Relaxed structures: In0.1875Al0.8125As/GaAs on In0.625Ga0.375P(001)

Each layer is strained to the substrate's lattice, and an alloy is one quasirandom cell.

Bulk In0.1875Al0.8125As, strained in its (001) plane (In0.1875Al0.8125As), relaxed in r2SCAN+rVV10:
{"group": "Pmm2", "cell": {"a": 8.084, "b": 8.084, "c": 11.53}, "sites": [["Al", "1b", 0, 0.5, 0.0619], ["Al", "1c", 0.5, 0, 0.0627], ["Al", "1c", 0.5, 0, 0.563], ["Al", "1d", 0.5, 0.5, 0.0626], ["Al", "1d", 0.5, 0.5, 0.5625], ["Al", "4i", 0.2554, 0.2516, 0.8147], ["Al", "4i", 0.256, 0.2522, 0.3103], ["As", "2e", 0.2619, 0, 0.6949], ["As", "2e", 0.2635, 0, 0.1929], ["As", "2f", 0.2515, 0.5, 0.1853], ["As", "2f", 0.2634, 0.5, 0.6931], ["As", "2g", 0, 0.25, 0.4222], ["As", "2g", 0, 0.2618, 0.9302], ["As", "2h", 0.5, 0.2499, 0.9414], ["As", "2h", 0.5, 0.2513, 0.4395], ["In", "1a", 0, 0, 0.0625], ["In", "1a", 0, 0, 0.5628], ["In", "1b", 0, 0.5, 0.5627]]}

A superlattice of the two layers (20 Al, 48 As, 24 Ga and 4 In atoms), relaxed in r2SCAN:
96
Lattice="8.0836 0 0 0 8.0836 0 0 0 34.0667" pbc="T T T"
Al 4.042 0 0.724
Al 4.042 4.042 0.726
In 0 0 0.774
Al 0 4.042 0.766
As 2.145 0 2.25
As 5.938 0 2.25
As 2.045 4.042 2.163
As 6.038 4.042 2.163
Al 2.076 2.038 3.605
Al 6.008 2.038 3.605
Al 2.076 6.046 3.605
Al 6.008 6.046 3.605
As 0 2.022 4.889
As 0 6.062 4.889
As 4.042 2.032 5.1
As 4.042 6.052 5.1
In 0 0 6.515
Al 4.042 0 6.521
In 0 4.042 6.516
Al 4.042 4.042 6.515
As 2.12 0 8.041
As 5.964 0 8.041
As 2.132 4.042 8.022
As 5.952 4.042 8.022
Al 2.071 2.033 9.424
Al 6.013 2.033 9.424
Al 2.071 6.05 9.424
Al 6.013 6.05 9.424
As 0 2.116 10.739
As 0 5.968 10.739
As 4.042 2.019 10.9
As 4.042 6.064 10.9
Al 0 4.042 12.249
In 0 0 12.261
Al 4.042 0 12.308
Al 4.042 4.042 12.302
As 2.008 4.042 13.692
As 6.076 4.042 13.692
As 2.107 0 13.791
As 5.976 0 13.791
Al 2.029 2.043 15.138
Al 6.054 2.043 15.138
Al 2.029 6.041 15.138
Al 6.054 6.041 15.138
As 0 2.025 16.525
As 4.042 2.044 16.547
As 4.042 6.04 16.547
As 0 6.058 16.525
Ga 0 0 17.932
Ga 4.042 0 17.931
Ga 0 4.042 17.941
Ga 4.042 4.042 17.971
As 2.021 0 19.337
As 6.063 0 19.337
As 2.014 4.042 19.354
As 6.069 4.042 19.354
Ga 2.019 2.018 20.747
Ga 6.065 2.018 20.747
Ga 2.019 6.066 20.747
Ga 6.065 6.066 20.747
As 0 2.019 22.15
As 4.042 2.02 22.146
As 0 6.065 22.15
As 4.042 6.064 22.146
Ga 0 0 23.55
Ga 4.042 0 23.549
Ga 0 4.042 23.55
Ga 4.042 4.042 23.549
As 2.02 0 24.948
As 6.064 0 24.948
As 2.021 4.042 24.953
As 6.063 4.042 24.953
Ga 2.019 2.018 26.352
Ga 6.064 2.018 26.352
Ga 2.019 6.066 26.352
Ga 6.064 6.066 26.352
As 4.042 2.012 27.749
As 4.042 6.072 27.749
As 0 2.018 27.757
As 0 6.065 27.757
Ga 4.042 4.042 29.128
Ga 0 0 29.166
Ga 4.042 0 29.168
Ga 0 4.042 29.156
As 2.037 4.042 30.537
As 6.046 4.042 30.537
As 2.019 0 30.574
As 6.065 0 30.574
Ga 2.033 2.037 31.958
Ga 6.05 2.037 31.958
Ga 2.033 6.047 31.958
Ga 6.05 6.047 31.958
As 0 2.116 33.332
As 0 5.968 33.332
As 4.042 2.022 33.388
As 4.042 6.061 33.388
